Relaxed structures from a DFT study of these cases:
- Mo in place of one Ru atom in the top plane of the Ru(10-11) surface
- Mo in place of one Ru atom 0.3 Å below the Ru(10-11) surface
- Mo in place of one Ru atom 2.3 Å below the Ru(10-11) surface
- Mo in place of one Ru atom 4.4 Å below the Ru(10-11) surface

They can include metastable forms, forms that only their symmetry keeps from distorting, and reference structures, such as a clean host or a free molecule. Many lattices were held, and may come from another functional. Learned potentials proposed many of the starting structures, and made any amorphous part.

A slab (1 Mo and 59 Ru atoms), relaxed in rev-vdW-DF2 with the first 20 atoms held:
60
Lattice="8.3445 0 0 -2.6488 7.9129 0 0 0 24.1" pbc="T T F"
Ru 7.756 1.501 5.5
Ru 5.557 3.083 5.5
Ru 3.358 4.666 5.5
Ru 1.16 6.248 5.5
Ru -1.039 7.831 5.5
Ru 4.023 0.952 5.843
Ru 1.825 2.535 5.843
Ru -0.374 4.117 5.843
Ru 5.772 5.7 5.843
Ru 3.573 7.283 5.843
Ru 5.997 1.376 7.556
Ru 3.798 2.958 7.556
Ru 1.6 4.541 7.556
Ru -0.599 6.123 7.556
Ru 5.547 7.706 7.556
Ru 2.264 0.827 7.899
Ru 0.066 2.41 7.899
Ru 6.212 3.992 7.899
Ru 4.013 5.575 7.899
Ru 1.814 7.158 7.899
Ru 4.236 1.25 9.616
Ru 2.037 2.83 9.62
Ru -0.159 4.414 9.616
Ru 5.987 5.997 9.614
Ru 3.786 7.58 9.614
Ru 0.505 0.702 9.961
Ru 6.65 2.286 9.963
Ru 4.452 3.868 9.96
Ru 2.255 5.449 9.96
Ru 0.056 7.032 9.962
Ru 2.479 1.124 11.669
Ru 0.279 2.708 11.669
Ru 6.429 4.294 11.666
Ru 4.228 5.874 11.67
Ru 2.031 7.46 11.666
Ru 7.086 0.572 12.012
Ru 4.903 2.163 12.009
Ru 2.697 3.747 12.018
Ru 0.495 5.336 12.009
Ru -1.707 6.901 12.012
Ru 0.726 1.009 13.777
Ru 6.866 2.576 13.765
Ru 4.663 4.162 13.754
Ru 2.466 5.743 13.754
Ru 0.263 7.329 13.765
Ru 5.323 0.438 14.07
Ru 3.135 2.015 14.076
Ru 0.915 3.613 14.076
Ru -1.275 5.186 14.07
Ru 4.881 6.781 14.082
Ru 7.301 0.892 15.743
Ru 5.107 2.474 15.749
Ru 2.913 4.047 15.741
Ru 0.725 5.629 15.749
Ru -1.472 7.207 15.743
Ru 3.571 0.315 16.043
Ru -0.835 3.486 16.043
Ru 5.304 5.067 16.041
Ru 3.121 6.638 16.041
Mo 1.383 1.922 16.079

A slab (1 Mo and 59 Ru atoms), relaxed in rev-vdW-DF2 with the first 20 atoms held:
60
Lattice="8.3445 0 0 -2.6488 7.9129 0 0 0 24.1" pbc="T T F"
Ru 7.756 1.501 5.5
Ru 5.557 3.083 5.5
Ru 3.358 4.666 5.5
Ru 1.16 6.248 5.5
Ru -1.039 7.831 5.5
Ru 4.023 0.952 5.843
Ru 1.825 2.535 5.843
Ru -0.374 4.117 5.843
Ru 5.772 5.7 5.843
Ru 3.573 7.283 5.843
Ru 5.997 1.376 7.556
Ru 3.798 2.958 7.556
Ru 1.6 4.541 7.556
Ru -0.599 6.123 7.556
Ru 5.547 7.706 7.556
Ru 2.264 0.827 7.899
Ru 0.066 2.41 7.899
Ru 6.212 3.992 7.899
Ru 4.013 5.575 7.899
Ru 1.814 7.158 7.899
Ru 4.238 1.248 9.619
Ru 2.038 2.832 9.616
Ru -0.162 4.415 9.619
Ru 5.987 5.999 9.615
Ru 3.789 7.581 9.615
Ru 0.506 0.703 9.958
Ru 6.652 2.284 9.96
Ru 4.453 3.869 9.961
Ru 2.255 5.451 9.961
Ru 0.054 7.033 9.96
Ru 2.476 1.127 11.665
Ru 0.283 2.705 11.665
Ru 6.43 4.287 11.662
Ru 4.228 5.873 11.673
Ru 2.024 7.459 11.662
Ru 7.091 0.581 12.013
Ru 4.891 2.163 12.016
Ru 2.693 3.741 12.014
Ru 0.499 5.325 12.016
Ru -1.7 6.909 12.013
Ru 0.717 0.996 13.757
Ru 6.856 2.572 13.757
Ru 4.66 4.169 13.757
Ru 2.474 5.742 13.757
Ru 0.263 7.318 13.757
Ru 5.321 0.438 14.075
Ru 3.133 2.032 14.082
Ru 0.933 3.616 14.083
Ru -1.273 5.184 14.074
Ru 4.867 6.761 14.08
Ru 7.317 0.884 15.737
Ru -1.485 7.219 15.737
Ru 5.136 2.462 15.751
Mo 2.899 4.027 15.786
Ru 0.704 5.652 15.751
Ru 3.561 0.332 16.038
Ru -0.816 3.483 16.038
Ru 5.309 5.067 16.049
Ru 3.118 6.644 16.049
Ru 1.362 1.891 16.051

A slab (1 Mo and 59 Ru atoms), relaxed in rev-vdW-DF2 with the first 20 atoms held:
60
Lattice="8.3445 0 0 -2.6488 7.9129 0 0 0 24.1" pbc="T T F"
Ru 7.756 1.501 5.5
Ru 5.557 3.083 5.5
Ru 3.358 4.666 5.5
Ru 1.16 6.248 5.5
Ru -1.039 7.831 5.5
Ru 4.023 0.952 5.843
Ru 1.825 2.535 5.843
Ru -0.374 4.117 5.843
Ru 5.772 5.7 5.843
Ru 3.573 7.283 5.843
Ru 5.997 1.376 7.556
Ru 3.798 2.958 7.556
Ru 1.6 4.541 7.556
Ru -0.599 6.123 7.556
Ru 5.547 7.706 7.556
Ru 2.264 0.827 7.899
Ru 0.066 2.41 7.899
Ru 6.212 3.992 7.899
Ru 4.013 5.575 7.899
Ru 1.814 7.158 7.899
Ru 4.241 1.248 9.616
Ru 2.041 2.836 9.62
Ru -0.162 4.418 9.616
Ru 5.982 5.997 9.61
Ru 3.788 7.577 9.61
Ru 0.507 0.704 9.966
Ru 6.655 2.285 9.96
Ru 4.454 3.868 9.963
Ru 2.255 5.452 9.963
Ru 0.054 7.036 9.96
Ru 2.482 1.128 11.66
Ru 0.282 2.712 11.66
Ru 6.425 4.286 11.671
Ru 4.234 5.882 11.671
Ru 2.025 7.453 11.671
Ru 7.082 0.58 12.013
Ru 4.895 2.164 12.018
Ru 2.694 3.743 12.014
Ru 0.498 5.329 12.018
Ru -1.699 6.9 12.013
Mo 0.72 1.001 13.793
Ru 6.857 2.586 13.776
Ru 4.657 4.169 13.76
Ru 2.474 5.74 13.76
Ru 0.275 7.324 13.776
Ru 5.335 0.446 14.088
Ru 3.134 2.02 14.076
Ru 0.921 3.613 14.076
Ru -1.271 5.201 14.088
Ru 4.87 6.766 14.091
Ru 2.91 4.044 15.737
Ru 7.303 0.903 15.772
Ru 5.123 2.485 15.754
Ru 0.729 5.647 15.754
Ru -1.462 7.212 15.772
Ru 3.574 0.324 16.044
Ru -0.828 3.492 16.044
Ru 5.306 5.068 16.041
Ru 3.122 6.641 16.041
Ru 1.373 1.908 16.063

A slab (1 Mo and 59 Ru atoms), relaxed in rev-vdW-DF2 with the first 20 atoms held:
60
Lattice="8.3445 0 0 -2.6488 7.9129 0 0 0 24.1" pbc="T T F"
Ru 7.756 1.501 5.5
Ru 5.557 3.083 5.5
Ru 3.358 4.666 5.5
Ru 1.16 6.248 5.5
Ru -1.039 7.831 5.5
Ru 4.023 0.952 5.843
Ru 1.825 2.535 5.843
Ru -0.374 4.117 5.843
Ru 5.772 5.7 5.843
Ru 3.573 7.283 5.843
Ru 5.997 1.376 7.556
Ru 3.798 2.958 7.556
Ru 1.6 4.541 7.556
Ru -0.599 6.123 7.556
Ru 5.547 7.706 7.556
Ru 2.264 0.827 7.899
Ru 0.066 2.41 7.899
Ru 6.212 3.992 7.899
Ru 4.013 5.575 7.899
Ru 1.814 7.158 7.899
Ru 4.235 1.249 9.623
Ru 2.043 2.837 9.61
Ru -0.157 4.421 9.611
Ru 5.985 5.994 9.623
Ru 3.792 7.587 9.627
Ru 0.511 0.698 9.961
Ru 6.646 2.288 9.961
Ru 4.453 3.872 9.965
Ru 2.254 5.45 9.962
Ru 0.06 7.035 9.965
Ru 2.487 1.116 11.68
Mo 0.285 2.714 11.674
Ru 6.415 4.294 11.68
Ru 4.221 5.879 11.667
Ru 2.036 7.451 11.667
Ru 7.093 0.58 12.028
Ru 4.9 2.162 12.023
Ru 2.704 3.743 12.022
Ru 0.492 5.335 12.022
Ru -1.703 6.915 12.023
Ru 0.717 0.988 13.778
Ru 6.855 2.576 13.779
Ru 4.667 4.158 13.777
Ru 2.458 5.733 13.768
Ru 0.263 7.328 13.778
Ru 5.32 0.436 14.088
Ru 3.12 2.024 14.088
Ru 0.924 3.603 14.097
Ru -1.269 5.183 14.089
Ru 4.871 6.766 14.087
Ru 7.312 0.883 15.756
Ru 5.11 2.47 15.759
Ru 2.926 4.057 15.759
Ru 0.72 5.645 15.76
Ru -1.479 7.212 15.758
Ru 3.113 6.645 16.046
Ru 3.565 0.318 16.053
Ru 1.367 1.896 16.055
Ru -0.834 3.481 16.057
Ru 5.316 5.064 16.052
